Hexagonal In3ClBr2 from first principles

In3ClBr2 was modelled from Tl3ClBr2 (P-6m2; itself a randomly generated crystal) by replacing Tl by In.

VASP relaxed the cell in PBEsol, with PBE PAW potentials (Cl, Br, In_d), a 450 eV cutoff, Gaussian smearing of 0.02 eV. That geometry also served for the hybrid HSE06@PBE (GPAW). A copy was also relaxed with the machine-learned potential PET-OMat-S and r2SCAN (VASP).

Computing times, on virtual CPUs of a shared server
Method | k-points | One run
PBEsol (VASP) | 7×7×2 | not given
r2SCAN (VASP) | 7×7×2 | not given
HSE06@PBE (GPAW) | 4×4×1 | 61 s on 2 CPUs
PET-OMat-S | n/a | under 1 s on 1 CPU
One run is the wall time to compute the 6-atom cell from scratch, at fixed geometry with those k-points, plus any analysis of its bands, orbitals and charges, which differs between methods.

The formation energy's elemental references include the Br2 molecule.

Property | Method and value
Band gap (eV) | PBEsol gives 0.86, HSE06@PBE gives 1.45, r2SCAN gives 1.45
Formation energy (eV/atom) | PBEsol gives −0.691, PET-OMat-S gives −0.825
Volume per atom (Å³) | PBEsol gives 32.53, PET-OMat-S gives 36.19, r2SCAN gives 34.51
Bulk modulus (GPa) | PBEsol gives 18, PET-OMat-S gives 17
Harmonic-mean hole mass (m_e) | PBEsol gives 0.21, r2SCAN gives 0.30
Shear modulus (GPa) | PBEsol gives 4, PET-OMat-S gives 3

In PBEsol the valence edge is mainly In s and Br p; the conduction edge is mainly In p.

At 0 K, PBEsol finds no imaginary vibration at the zone centre, though PET-OMat-S finds a vibration that is very soft or unstable.

data_In3ClBr2
_symmetry_space_group_name_H-M 'P-6m2'
_symmetry_Int_Tables_number 187
_cell_length_a 4.308
_cell_length_b 4.308
_cell_length_c 12.142
_cell_angle_alpha 90
_cell_angle_beta 90
_cell_angle_gamma 120
loop_
_atom_site_label
_atom_site_fract_x
_atom_site_fract_y
_atom_site_fract_z
Cl1 0 0 0
Br1 0.3333 0.6667 0.3281
In1 0.6667 0.3333 0.5
In2 0.6667 0.3333 0.1574